Relaxed structures: MoNb on amorphous Al2O3

The learned potential PET-MAD made the oxide and the electrode by melting and quenching. DFT then relaxed the atoms toward forces of 0.1 eV/Å.

A periodic stack of oxide and electrode (Al58Mo36Nb36O87), relaxed in r2SCAN:
217
Lattice="10.5 0 0 0 10.5 0 0 0 26.7274" pbc="T T T"
Al 9.963 3.342 0.289
O 1.861 5.972 0.453
O 6.992 5.689 0.558
Al 0.209 6.352 0.58
O 9.129 1.888 1.045
O 1.24 3.172 0.978
O 4.372 1.688 1.107
O 4.146 4.569 1.078
O 2.518 9.501 1.222
O 6.601 3.271 1.284
O 9.878 4.917 1.281
O 6.701 0.196 1.378
Al 4.915 10.366 1.368
Al 9.957 0.351 1.454
Al 7.443 1.778 1.605
Al 7.239 8.963 1.68
Al 2.807 5.471 1.802
O 0.204 7.713 1.798
Al 4.941 3.17 1.902
O 5.492 8.564 1.864
O 0.906 0.95 2.154
Al 1.842 8.257 2.245
Al 7.035 5.822 2.337
O 7.855 7.431 2.525
O 8.848 9.794 2.518
O 3.087 7.077 2.567
Al 1.379 2.764 2.712
Al 2.449 0.271 2.791
Al 9.638 4.661 3.037
O 4.199 10.459 3.023
Al 4.728 7.542 3.125
Al 9.468 7.757 3.141
O 2.155 4.512 3.151
O 7.919 4.562 3.224
O 5.526 5.974 3.229
O 7.704 1.856 3.352
O 10.397 3.191 3.622
O 5.415 3.305 3.595
O 1.645 9.367 3.625
O 2.487 1.817 3.725
O 9.964 6.155 3.807
Al 8.153 0.296 4.037
Al 7.222 3.324 4.377
Al 4.955 10.147 4.61
O 9.788 0.553 4.717
Al 4.931 4.666 4.687
O 4.708 8.386 4.683
O 6.683 10.219 4.65
O 9.919 8.329 4.77
Al 2.375 4.936 4.915
Al 0.467 9.72 4.898
O 3.757 6.034 5.13
Al 10.086 2.276 5.16
O 3.504 3.657 5.389
Al 2.852 2.03 5.494
O 6.455 4.519 5.539
Al 10.087 6.627 5.568
O 3.789 0.471 5.723
O 8.493 2.814 5.658
O 0.956 5.423 5.769
O 1.12 2.314 6.019
Al 4.383 7.38 6.127
O 8.603 6.261 6.424
O 1.291 9.984 6.371
Al 7.096 5.471 6.939
O 5.78 6.784 7
O 3.344 8.355 7.138
Al 2.937 10.136 7.222
Mo 8.154 2.445 7.786
Nb 0.963 5.151 7.866
Nb 0.058 9.491 7.993
Mo 6.328 0.894 8.178
Nb 1.025 2.193 8.216
Mo 9.675 6.906 8.259
Nb 2.304 7.63 8.932
Nb 3.876 1.906 9.02
Mo 3.35 4.618 9.019
Nb 7.541 9.015 8.993
Nb 5.48 6.277 9.052
Mo 6.361 3.814 9.176
Mo 9.534 3.903 9.246
Mo 8.984 0.588 9.613
Mo 4.319 9.879 9.736
Mo 1.478 0.041 9.776
Nb 8.092 6.103 10.183
Mo 1.768 3.379 10.451
Nb 10.227 8.277 10.498
Mo 0.88 5.925 10.578
Nb 6.114 0.841 10.664
Nb 7.777 2.949 11.101
Nb 5.546 7.96 11.131
Mo 10.47 1.892 11.341
Mo 3.65 5.878 11.283
Mo 2.698 8.452 11.44
Nb 4.663 3.444 11.487
Mo 7.872 9.048 11.527
Nb 2.84 0.972 11.815
Mo 9.952 4.414 12.064
Nb 6.552 5.356 12.219
Nb 0.008 9.659 12.671
Mo 8.969 6.787 12.856
Mo 1.235 7.013 12.893
Nb 8.458 0.922 12.987
Nb 5.206 9.995 12.965
Nb 2.379 4.457 13.076
Mo 6.175 2.421 13.491
Nb 4.435 7.218 13.711
Nb 0.681 2.155 13.851
Mo 7.522 8.801 14.099
Nb 2.236 9.525 14.091
Mo 3.783 1.748 14.184
Nb 8.359 3.742 14.227
Nb 5.059 4.6 14.81
Mo 0.043 5.135 14.762
Mo 7.397 6.134 14.997
Mo 6.812 0.605 15.231
Nb 10.127 7.845 15.193
Mo 2.537 6.549 15.377
Mo 9.843 0.065 15.471
Mo 2.289 3.731 15.623
Nb 4.378 9.582 15.773
Nb 1.975 1.011 16.105
Mo 5.465 7.148 16.456
Mo 4.529 2.241 16.568
Nb 7.062 2.921 16.639
Nb 10.081 2.91 16.654
Nb 7.766 8.643 16.743
Mo 1.59 8.786 16.802
Nb 8.871 5.577 16.996
Mo 3.644 5.289 17.422
Nb 1.026 5.775 17.513
Mo 8.561 0.638 17.591
Mo 6.182 5.001 17.817
Mo 2.063 2.978 17.992
Mo 3.563 7.8 17.997
Nb 6.005 0.215 18.136
Mo 9.843 8.524 18.101
Nb 3.315 0.139 18.312
Nb 0.407 0.388 18.522
Nb 4.998 2.722 19.083
Al 8.428 4.354 19.718
O 6.636 4.843 19.943
O 3.147 3.366 20.014
O 3.468 8.519 20.005
Al 2.406 5.057 20.178
O 9.268 7.991 20.172
O 6.686 10.055 20.17
Al 1.929 2.094 20.4
O 8.342 2.684 20.416
Al 4.997 9.306 20.448
O 0.478 3.131 20.535
O 1.376 6.678 20.5
Al 7.618 8.532 20.478
Al 7.145 1.327 20.591
O 6.016 7.683 20.576
O 0.551 0.666 20.76
Al 5.608 5.971 20.785
O 3.891 5.73 20.989
O 9.455 5.249 21.059
Al 10.227 6.857 21.126
Al 9.725 1.864 21.208
O 5.624 2.025 21.202
Al 2.618 7.695 21.302
O 8.488 0.587 21.753
O 2.683 1.525 21.944
O 1.809 4.683 22.039
O 4.615 9.989 22.003
Al 1.563 0.199 22.146
Al 0.121 4.198 22.065
O 1.647 8.974 22.071
O 7.694 8.465 22.31
Al 4.336 1.987 22.421
O 6.171 5.801 22.548
O 10.097 2.633 22.757
Al 3.286 5.225 22.796
O 3.213 7.102 22.845
O 4.45 3.743 22.901
O 10.406 7.236 22.948
Al 8.356 9.942 23.091
Al 6.616 7.386 23.208
Al 6.052 4.252 23.471
O 7.385 3.096 23.573
Al 5.202 10 23.604
O 0.796 0.062 23.712
O 9.818 4.827 23.745
Al 0.825 8.692 23.653
O 6.882 10.453 23.924
O 4.594 1.156 24.04
O 5.283 8.257 24.025
Al 9.26 3.188 24.243
Al 9.411 6.426 24.228
O 9.428 9.096 24.264
Al 7.216 1.575 24.499
O 3.221 5.518 24.587
O 7.626 6.803 24.581
Al 3.685 7.307 24.572
O 8.937 1.313 24.666
O 2.282 8.546 24.982
Al 0.085 0.803 25.169
O 5.804 4.586 25.22
O 0.315 2.705 25.46
O 3.515 3.077 25.739
Al 4.621 1.617 25.877
O 6.347 2.08 25.898
O 8.617 3.796 25.91
Al 4.147 4.903 25.939
O 9.958 7.066 25.867
Al 9.128 8.69 25.934
O 1.82 0.804 25.962
O 4.752 6.811 26.043
Al 6.54 6.961 26.122
Al 1.939 2.548 26.216
Al 2.69 9.799 26.215
O 4.409 10.283 26.276
Al 6.956 3.983 26.427
O 10.034 10.075 26.592
O 7.563 8.414 26.705

A periodic stack of oxide and electrode (Al58Mo36Nb36O87), relaxed in r2SCAN:
217
Lattice="10.5 0 0 0 10.5 0 0 0 27.2333" pbc="T T T"
Al 8.792 8.823 0
O 6.172 3.622 0.205
Al 5.739 1.887 0.419
O 9.103 4.863 0.352
Al 2.914 5.914 0.394
O 6.524 6.123 0.363
Al 0.349 0.59 0.576
O 3.982 1.484 0.635
O 2.923 4.209 0.688
Al 3.586 10.229 0.824
Al 2.633 2.608 1.022
Al 7.436 4.739 1.011
O 1.791 9.966 0.954
Al 5.779 7.659 1.144
O 1.167 6.182 1.213
Al 1.302 8.058 1.265
O 9.986 8.514 1.366
O 4.244 6.643 1.586
Al 10.206 5.428 1.718
O 4.92 9.456 1.682
O 6.237 1.388 2.04
O 10.226 1.466 1.97
O 6.778 8.014 2.518
O 7.428 4.207 2.638
O 9.182 6.484 2.746
Al 6.359 9.956 2.708
O 8.194 10.003 2.66
O 2.244 2.433 2.755
O 10.134 4.091 2.877
O 2.222 7.938 2.863
Al 8.967 0.985 3.104
Al 6.466 2.795 3.145
Al 9.132 8.377 3.116
Al 3.545 6.706 3.252
Al 0.518 2.617 3.365
O 2.845 5.123 3.821
O 7.747 1.955 3.947
Al 8.682 5.131 3.903
O 5.011 3.237 4.04
Al 3.101 3.281 4.137
O 0.039 9.308 4.06
Al 6.552 7.643 4.21
O 10.085 1.455 4.428
O 4.7 7.478 4.416
Al 1.619 8.596 4.397
O 6.987 5.942 4.489
O 6.031 9.64 4.507
O 8.246 8.145 4.704
O 1.315 3.368 4.922
Al 1.464 5.297 5.042
O 10.167 5.495 5.089
O 2.849 9.635 5.149
O 1.717 7.129 5.35
O 3.499 2.179 5.641
O 8.189 4.022 5.553
Al 10.204 10.424 5.57
Al 8.265 2.157 5.67
Al 4.339 8.788 5.672
Al 5.102 2.924 5.868
O 8.425 0.342 5.968
Al 6.922 5.25 6.081
Al 6.62 10.392 6.101
O 6.454 1.81 6.191
O 1.189 0.78 6.278
Al 3.013 0.55 6.392
O 2.462 5.106 6.549
Al 8.568 8.088 6.461
Al 0.871 2.518 6.601
O 5.477 4.481 6.628
Al 9.504 4.973 6.637
O 4.77 10.336 6.636
O 10.131 8.958 6.652
O 8.195 6.319 6.803
O 9.568 2.355 6.962
O 3.858 7.735 7.041
O 7.053 8.881 7.049
Al 2.288 6.853 7.055
Mo 5.561 1.56 8.348
Nb 2.279 4.295 8.395
Nb 8.876 1.169 8.619
Nb 0.157 8.78 8.707
Mo 10.195 3.767 8.761
Mo 5.195 4.554 8.89
Mo 8.825 6.24 8.972
Nb 3.792 7.84 9.161
Nb 7.444 8.867 9.159
Mo 3.657 0.11 9.445
Mo 1.269 1.361 9.428
Mo 1.008 6.333 9.519
Nb 7.347 3.411 9.722
Mo 4.252 2.608 10.222
Mo 6.633 0.586 10.25
Nb 6.548 6.387 10.39
Mo 1.957 8.859 10.802
Mo 9.702 10.441 10.762
Mo 9.445 7.798 10.87
Nb 1.413 3.91 11.036
Nb 3.573 5.859 10.996
Mo 9.297 2.408 11.303
Mo 9.213 4.998 11.315
Mo 5.411 8.514 11.284
Nb 1.575 1.14 11.856
Nb 6.132 4.253 11.983
Nb 4.456 0.249 12.071
Mo 0.824 6.555 12.345
Mo 7.688 9.79 12.47
Mo 6.96 1.762 12.638
Nb 3.559 3.013 12.745
Nb 7.896 7.108 12.895
Nb 0.144 9.094 13.096
Nb 3.251 8.19 13.167
Mo 5.207 6.314 13.259
Mo 0.387 3.765 13.376
Mo 9.844 1.09 13.709
Mo 2.561 5.39 13.777
Nb 7.905 3.903 14.046
Mo 2.621 0.106 14.149
Nb 5.872 9.289 14.423
Nb 5.174 1.631 14.615
Nb 9.984 5.978 14.753
Mo 1.948 2.521 14.899
Nb 4.583 4.23 15.106
Nb 8.867 8.713 15.152
Mo 7.829 0.788 15.378
Nb 1.561 7.798 15.4
Nb 7.036 6.228 15.667
Mo 0.545 0.097 15.815
Nb 9.725 2.918 15.822
Nb 4.266 6.964 15.826
Mo 3.764 9.581 16.218
Nb 1.813 4.787 16.427
Nb 6.671 3.319 16.617
Nb 3.454 1.79 16.914
Nb 6.972 8.648 17.097
Mo 6.07 0.544 17.25
Mo 9.355 4.986 17.302
Mo 9.137 0.082 17.488
Nb 0.001 7.447 17.477
Mo 4.688 4.913 17.713
Nb 0.689 2.277 17.908
Nb 1.671 9.877 17.983
Nb 2.829 7.299 18.223
Mo 7.155 5.57 18.257
Mo 8.131 2.403 18.523
Mo 2.621 4.063 18.878
Nb 4.304 10.23 18.994
Nb 5.323 2.626 19.179
Mo 7.307 0.544 19.676
Mo 2.697 1.849 19.733
Al 10.198 0.543 19.936
O 3.873 8.218 19.992
O 0.482 2.143 20.276
O 6.766 6.929 20.256
O 2.209 5.148 20.53
Al 6.28 4.934 20.723
O 0.589 9.62 20.652
Al 2.266 9.007 20.777
Al 0.782 6.222 20.857
Al 5.168 7.457 20.909
O 5.925 3.194 21.015
O 9.754 7.207 21.098
O 9.015 0.227 21.289
O 4.77 5.76 21.358
Al 8.055 6.905 21.479
O 1.863 7.445 21.694
Al 9.694 9.027 21.675
Al 0.518 3.097 21.768
Al 3.428 4.562 21.777
O 6.77 0.713 21.974
O 2.31 2.949 22.037
O 5.399 8.791 22.055
O 0.254 4.882 22.156
O 7.425 5.385 22.177
O 8.059 8.438 22.377
O 2.637 9.858 22.439
Al 5.746 2.156 22.482
Al 8.419 1.436 22.717
O 9.887 2.36 22.821
O 4.508 3.522 22.988
Al 6.932 9.666 22.976
O 4.463 0.998 23.212
Al 4.303 9.611 23.201
O 7.223 2.764 23.338
Al 2.337 7.032 23.316
O 10.445 9.305 23.266
Al 3.209 2.224 23.439
O 3 5.437 23.357
Al 1.37 10.277 23.627
Al 7.353 4.47 23.703
Al 0.019 5.167 23.882
O 8.159 0.28 24.122
O 1.717 1.391 24.198
O 0.757 6.775 24.177
O 3.447 8.134 24.159
O 5.797 9.49 24.354
Al 4.11 4.616 24.489
O 8.847 4.992 24.54
Al 10.482 8.295 24.739
O 5.963 4.818 24.803
O 3.21 3.154 25.045
O 1.379 9.372 25.22
O 0.553 4.068 25.253
Al 1.592 2.645 25.487
Al 8.248 0.979 25.752
Al 2.871 8.608 25.752
O 9.296 7.935 25.868
Al 9.407 4.088 26.001
O 8.748 2.556 26.07
O 3.991 5.636 26.086
Al 5.88 9.733 26.059
O 6.525 0.856 26.435
O 4.124 9.648 26.434
Al 5.594 5.097 26.509
O 9.362 0.029 26.878
O 1.355 1.945 27.101
O 2.413 7.615 27.076
O 6.891 8.739 27.159

A periodic stack of oxide and electrode (Al58Mo36Nb36O87), relaxed in r2SCAN:
217
Lattice="10.5 0 0 0 10.5 0 0 0 27.6549" pbc="T T T"
O 4.83 2.394 0.116
O 6.959 4.088 0.092
O 10.463 7.546 0.237
Al 5.275 4.12 0.33
Al 5.96 8.541 0.575
O 0.523 1.8 0.66
Al 2.521 5.535 0.697
O 5.993 10.29 0.702
Al 0.689 3.576 0.843
O 7.772 8.28 0.843
O 4.071 8.49 0.954
Al 5.859 1.379 1.265
O 0.735 9.698 1.349
Al 7.957 3.789 1.453
O 2.348 3.878 1.52
O 9.711 4.067 1.748
O 7.471 2.044 1.919
O 1.855 6.674 1.929
Al 0.531 7.949 1.957
Al 0.897 0.796 2.107
O 4.906 4.411 2.066
O 5.974 7.432 2.314
Al 3.56 3.163 2.614
O 7.605 5.149 2.562
O 9.502 7.119 2.627
Al 7.877 7.972 2.634
O 4.821 1.762 2.659
Al 4.291 8.126 2.691
O 2.371 1.364 2.836
Al 5.921 5.633 2.836
Al 8.233 0.948 3.11
O 9.999 0.95 3.149
Al 9.55 5.351 3.144
O 7.728 9.745 3.202
Al 3.795 0.686 3.603
O 3.739 6.771 3.659
O 0.758 5.127 3.819
Al 1.933 6.508 3.782
O 1.134 8.156 3.837
O 4.244 9.482 3.893
O 3.269 3.759 4.259
O 7.702 7.605 4.505
O 5.824 5.636 4.57
O 8.813 5.029 4.813
O 8.209 1.379 4.874
Al 10.116 1.053 4.955
Al 7.825 9.32 4.969
O 0.14 2.78 5.12
O 3.927 1.337 5.208
Al 1.589 4.07 5.153
Al 7.414 6.031 5.238
Al 0.613 8.992 5.321
O 9.496 9.717 5.345
O 1.208 0.228 5.398
Al 4.239 6.113 5.39
O 2.397 5.918 5.542
Al 4.209 3.073 5.705
Al 4.663 9.303 5.76
O 6.382 9.736 5.887
O 6.027 2.904 6.013
Al 9.607 3.957 5.974
Al 2.502 0.998 6.34
O 4.525 7.629 6.276
Al 7.379 1.803 6.448
O 2.451 2.867 6.452
O 4.484 4.698 6.596
O 0.521 4.759 6.659
O 0.911 7.977 6.719
O 3.46 10.049 6.838
O 7.156 5.642 6.906
O 8.594 3.035 7.035
Al 1.457 6.277 7.134
Al 6.186 4.153 7.353
Mo 6.92 10.099 8.003
Nb 1.605 3.295 8.411
Mo 4.281 7.532 8.47
Mo 4.051 5.125 8.708
Nb 6.786 6.539 8.746
Nb 0.948 8.959 8.7
Nb 3.726 0.302 8.835
Mo 6.003 1.624 9.036
Nb 8.857 2.638 9.16
Mo 8.553 8.15 9.62
Mo 8.811 0.188 9.788
Mo 9.379 5.404 9.881
Nb 1.96 5.957 9.949
Mo 1.152 0.821 10.025
Mo 3.437 3.093 10.189
Mo 6.396 4.329 10.185
Nb 5.959 9.073 10.166
Mo 3.023 8.724 10.34
Nb 0.745 3.394 11.014
Mo 0.09 8.708 11.059
Mo 4.732 6.295 11.177
Mo 4.332 0.544 11.336
Mo 6.974 1.571 11.305
Nb 7.594 6.868 11.751
Nb 8.468 3.97 11.889
Mo 0.011 5.946 12.077
Mo 5.203 3.175 12.192
Mo 2.264 7.378 12.447
Nb 7.583 9.796 12.433
Mo 1.939 10.048 12.473
Nb 9.85 1.063 12.569
Nb 2.864 4.654 12.703
Nb 4.915 8.37 12.776
Nb 2.515 1.982 13.077
Mo 6.169 5.252 13.432
Nb 10.133 8.563 13.551
Nb 5.243 0.413 13.8
Nb 0.184 3.591 13.752
Nb 7.388 2.442 13.922
Nb 8.775 5.698 14.429
Mo 7.361 8.116 14.52
Mo 3.944 6.133 14.584
Nb 1.135 6.209 14.615
Nb 2.504 8.806 14.834
Mo 4.732 3.476 15.144
Nb 0.858 0.591 15.183
Mo 8.46 10.411 15.164
Nb 9.408 2.397 15.833
Mo 2.19 3.676 15.755
Mo 3.498 1.043 15.88
Mo 4.938 8.993 16.021
Nb 6.024 6.516 16.108
Mo 6.242 1.328 16.254
Nb 10.337 8.235 16.262
Nb 7.396 4.153 16.431
Nb 10.473 5.023 16.647
Nb 2.669 6.818 17.023
Mo 7.165 9.15 17.269
Mo 4.469 4.854 17.425
Mo 8.35 6.771 17.444
Mo 0.998 2.118 17.547
Nb 2.553 9.767 17.548
Mo 10.008 10.324 17.604
Mo 8.131 1.367 17.903
Mo 3.512 2.172 17.998
Mo 6.118 3.049 18.27
Nb 5.328 0.018 18.538
Nb 4.889 7.593 18.562
Nb 1.931 4.617 18.75
Nb 9.223 4.108 18.814
Nb 0.453 6.965 18.801
Nb 6.968 5.604 19.154
Al 7.826 2.202 20.433
O 4.126 7.548 20.603
O 1.281 7.947 20.592
O 2.625 4.886 20.714
Al 2.564 6.672 20.66
O 5.486 10.072 20.724
O 9.34 3.016 20.827
Al 9.197 6.812 21.143
O 7.582 6.003 21.169
O 6.221 2.396 21.314
O 1.579 2.365 21.473
O 8.973 8.483 21.499
Al 4.348 9.02 21.519
O 0.093 0.239 21.589
Al 1.243 9.389 21.568
O 2.908 10.096 21.575
Al 6.252 0.691 21.789
O 7.994 0.739 21.761
Al 10.401 2.039 21.781
Al 2.487 3.766 21.996
Al 2.785 1.244 22.21
O 3.889 2.658 22.176
Al 9.104 9.971 22.246
O 5.198 5.29 22.52
Al 5.484 3.447 22.571
O 2.511 6.612 22.589
Al 6.985 5.535 22.719
O 9.916 6.363 22.816
O 7.284 3.834 23.124
Al 4.16 6.603 23.224
O 4.733 8.347 23.183
O 1.096 8.831 23.265
O 5.526 0.486 23.376
Al 0.967 7.065 23.374
O 10.147 2.522 23.489
O 2.139 3.892 23.745
O 1.995 0.917 23.756
O 9.441 10.098 24.016
O 7.359 6.557 24.066
Al 8.595 3.161 24.187
O 5.07 3.217 24.407
Al 0.776 10.159 24.526
Al 1.258 2.387 24.585
Al 9.247 6.15 24.591
Al 5.853 1.676 24.731
Al 5.054 9.617 24.658
O 3.974 5.841 24.842
Al 3.531 4.048 24.888
O 7.634 1.681 24.952
O 0.534 6.566 25.003
O 9.101 4.512 25.098
O 6.851 9.357 25.125
Al 8.331 0.015 25.319
Al 7.069 7.599 25.447
O 0.429 1.213 25.634
O 4.787 0.675 25.678
O 3.993 8.622 25.729
O 2.732 2.792 25.878
O 8.73 7.421 25.918
O 1.218 9.328 26.082
Al 4.176 6.829 26.349
Al 3.642 1.514 26.742
Al 0.826 6.613 26.698
O 5.896 7.323 26.763
O 9.209 10.119 26.827
O 2.503 7.12 27.063
Al 2.811 9.031 27.052
Al 0.626 0.281 27.153
Al 9.075 8.424 27.343
O 2.632 0.295 27.439
O 1.042 4.982 27.405
O 4.079 5.26 27.372

A periodic stack of oxide and electrode (Al58Mo36Nb36O87), relaxed in r2SCAN:
217
Lattice="10.5 0 0 0 10.5 0 0 0 27.9108" pbc="T T T"
O 1.804 1.482 0.015
O 7.859 9.975 0.124
O 4.582 2.97 0.243
Al 1.549 8.398 0.192
Al 3.666 1.434 0.297
O 5.038 0.187 0.615
Al 9.323 5.517 0.582
O 5.63 7.744 0.558
O 8.742 3.805 0.735
Al 2.088 5.758 0.672
Al 4.39 9.041 0.792
Al 9.694 9.872 0.85
O 9.854 1.078 0.928
Al 6.138 3.494 0.887
Al 6.698 0.35 1.113
O 8.131 6.568 1.1
O 0.401 5.405 1.329
O 7.067 2.063 1.383
O 2.478 7.331 1.48
O 1.027 9.611 1.451
Al 1.177 1.117 1.698
Al 9.042 2.373 1.776
O 5.786 5.03 1.803
Al 6.599 6.755 1.794
O 3.003 1.486 2.098
O 2.623 4.78 2.216
O 0.395 2.753 2.313
O 9.241 9.185 2.344
O 4.035 9.168 2.53
Al 0.945 4.368 2.722
Al 4.27 5.028 2.831
O 6.733 10.248 2.81
Al 3.105 7.758 3.068
O 6.972 7.607 3.342
Al 0.307 9.286 3.341
O 0.651 0.528 3.469
O 8.684 2.048 3.48
O 4.432 6.644 3.46
Al 3.577 2.109 3.641
Al 8.044 9.117 3.625
Al 5.125 9.881 3.736
O 4.487 3.677 3.905
O 5.014 1.101 4.044
O 1.66 8.168 4.036
Al 7.056 1.401 4.108
Al 0.111 2.128 4.134
O 0.015 4.243 4.246
O 2.076 2.663 4.508
O 9.56 8.668 4.568
Al 5.938 7.228 4.788
O 5.143 8.754 5.02
O 7.789 10.488 4.982
O 6.702 2.744 5.242
O 2.312 5.719 5.257
Al 5.336 3.898 5.546
O 5.891 5.596 5.523
Al 1.516 7.223 5.592
Al 2.387 4.031 5.658
Al 10.152 4.869 5.849
O 10.162 1.647 5.87
O 10.354 6.615 6.014
O 7.528 7.344 6.063
Al 9.169 7.948 6.103
Al 8.897 0.402 6.293
O 8.523 4.526 6.4
O 3.854 3.53 6.465
Al 7.597 3.037 6.76
O 0.939 3.89 6.768
Al 7.149 5.774 6.904
O 1.748 8.316 6.974
O 9.608 9.443 7.032
O 7.966 1.453 7.365
Al 0.558 2.184 7.37
O 6.224 3.962 7.401
O 1.351 0.645 7.914
Al 0.651 9.478 8.019
Mo 4.296 3.427 8.543
Nb 2.469 7.612 8.807
Nb 1.214 4.46 9.108
Nb 4.961 9.024 9.313
Mo 6.575 4.691 9.386
Mo 10.413 6.665 9.439
Mo 3.022 0.283 9.489
Mo 8.208 1.497 9.469
Mo 5.339 1.556 9.795
Nb 7.649 6.964 9.817
Nb 0.164 1.421 9.884
Mo 4.076 5.71 9.895
Mo 9.011 4.079 10.128
Nb 9.055 9.34 10.406
Nb 2.622 2.804 10.564
Mo 1.109 8.842 10.656
Mo 6.553 9.919 11.205
Mo 3.657 8.535 11.347
Nb 4.917 3.965 11.54
Nb 1.95 5.689 11.474
Mo 5.765 6.969 11.55
Mo 7.174 2.395 11.727
Mo 9.94 6.719 11.793
Mo 7.824 5.076 12.096
Mo 1.581 0.575 12.189
Nb 4.488 0.918 12.232
Nb 9.107 0.862 12.307
Nb 0.044 3.535 12.252
Mo 7.807 8.137 12.693
Nb 1.914 7.897 13.295
Nb 3.973 6.071 13.373
Nb 10.173 9.292 13.497
Nb 2.917 2.988 13.587
Mo 5.76 3.347 13.873
Mo 6.988 0.538 13.999
Nb 5.1 8.919 14.034
Mo 8.553 3.278 14.101
Nb 6.53 5.994 14.202
Mo 0.57 1.831 14.366
Nb 9.437 6.204 14.449
Mo 2.524 10.277 14.508
Nb 1.297 4.988 14.679
Nb 4.618 1.219 15.177
Mo 9.072 0.546 15.435
Nb 7.964 8.326 15.553
Mo 2.908 7.369 15.762
Nb 4.218 4.455 16.03
Nb 0.496 8.251 15.959
Nb 6.923 2.621 16.155
Mo 7.629 5.347 16.443
Mo 5.387 7.32 16.363
Nb 9.982 3.37 16.481
Nb 2.433 2.35 16.556
Mo 6.422 10.171 16.812
Mo 3.451 9.714 16.853
Nb 0.699 0.472 17.075
Mo 1.774 5.348 17.365
Nb 9.754 6.306 17.704
Mo 9.077 9.261 17.851
Mo 8.551 1.404 18.095
Nb 5.123 1.766 18.071
Mo 5.567 4.892 18.213
Mo 3.728 6.84 18.317
Mo 7.964 3.819 18.386
Nb 7.009 7.519 18.378
Nb 1.588 8.352 18.529
Mo 3.442 3.752 18.888
Mo 4.984 9.212 18.882
Nb 0.85 3.002 18.954
Nb 2.796 0.69 19.213
Nb 7.284 10.45 19.629
Nb 0.19 0.183 19.854
O 9.241 6.25 19.875
Al 9.29 7.981 20.073
Al 9.668 4.654 20.42
O 0.461 8.587 20.575
O 10.378 2.003 20.693
O 0.9 4.611 20.7
Al 4.844 5.733 20.847
O 3.701 4.202 20.942
O 2.453 0.988 21.42
O 8.3 0.491 21.632
O 8.309 8.092 21.6
Al 3.19 2.624 21.653
O 8.644 3.901 21.75
Al 9.059 2.115 21.835
Al 2.183 5.202 21.776
O 6.372 5.866 21.82
O 3.607 6.318 22.114
Al 1.098 8.355 22.175
Al 3.583 0.087 22.444
O 2.719 8.948 22.411
Al 8.705 9.532 22.548
O 1.112 6.616 22.627
O 4.383 1.838 22.747
Al 7.003 7.409 22.738
Al 7.372 4.718 22.769
O 2.267 3.681 22.855
O 10.406 9.322 23.145
Al 3.724 7.704 23.242
O 5.43 8.052 23.253
O 9.4 1.899 23.595
O 6.688 3.448 23.673
O 7.51 9.086 23.72
O 7.823 6.157 23.811
Al 5.433 2.348 24.095
O 4.198 10.162 24.053
Al 0.715 6.083 24.254
Al 5.896 9.601 24.311
O 10.071 4.774 24.364
O 6.524 0.94 24.631
Al 2.615 3.692 24.567
Al 10.17 3.085 24.706
Al 8.26 1.21 24.856
O 2.199 5.372 24.893
O 3.112 7.83 24.946
O 10.232 7.418 24.974
Al 0.071 9.244 24.959
O 1.324 2.584 25.233
O 4.269 3.382 25.168
Al 8.753 6.404 25.298
O 9.079 10.204 25.442
O 1.513 10.096 25.473
Al 3.539 9.583 25.722
O 8.865 2.568 25.898
O 5.393 9.015 25.949
Al 3.016 6.418 26.115
Al 1.877 1.167 26.221
O 4.902 6.117 26.198
O 7.658 7.576 26.212
O 3.605 0.867 26.36
Al 4.673 4.276 26.744
O 9.05 5.332 26.694
Al 5.906 7.486 26.659
Al 8.482 9.053 26.703
Al 8.212 3.8 26.933
O 6.503 4.029 27.104
O 1.587 6.877 27.161
O 3.124 4.978 27.357
O 10.145 8.824 27.369
O 3.129 9.018 27.474
